Relaxed crystal structures

Fr2Te (Fm-3m), relaxed in r2SCAN+rVV10:
{"group": "Fm-3m", "cell": {"a": 9}, "sites": [["Te", "4a", 0, 0, 0], ["Fr", "8c", 0.25, 0.25, 0.25]]}

Fr3SbTe4 (I-43m), relaxed in r2SCAN+rVV10:
{"group": "I-43m", "cell": {"a": 9.22}, "sites": [["Sb", "2a", 0, 0, 0], ["Fr", "6b", 0, 0.5, 0.5], ["Te", "8c", 0.1722, 0.1722, 0.1722]]}

Fr4SnTe4 (P-43m), relaxed in r2SCAN+rVV10:
{"group": "P-43m", "cell": {"a": 7.714}, "sites": [["Sn", "1a", 0, 0, 0], ["Te", "4e", 0.2068, 0.2068, 0.2068], ["Fr", "4e", 0.7112, 0.7112, 0.7112]]}

Fr8Te3 (Pm-3m), relaxed in r2SCAN+rVV10:
{"group": "Pm-3m", "cell": {"a": 9.08}, "sites": [["Te", "3c", 0, 0.5, 0.5], ["Fr", "8g", 0.2541, 0.2541, 0.2541]]}

Fr2Te (Pnma), relaxed in r2SCAN+rVV10:
{"group": "Pnma", "cell": {"a": 8.724, "b": 6.102, "c": 11.713}, "sites": [["Fr", "4c", 0.0313, 0.25, 0.1939], ["Fr", "4c", 0.1742, 0.25, 0.5731], ["Te", "4c", 0.2322, 0.25, 0.8937]]}

Fr2Te (P63/mmc), relaxed in r2SCAN+rVV10:
{"group": "P6_3/mmc", "cell": {"a": 6.456, "c": 8.243}, "sites": [["Fr", "2a", 0, 0, 0], ["Fr", "2d", "1/3", "2/3", 0.75], ["Te", "2c", "1/3", "2/3", 0.25]]}
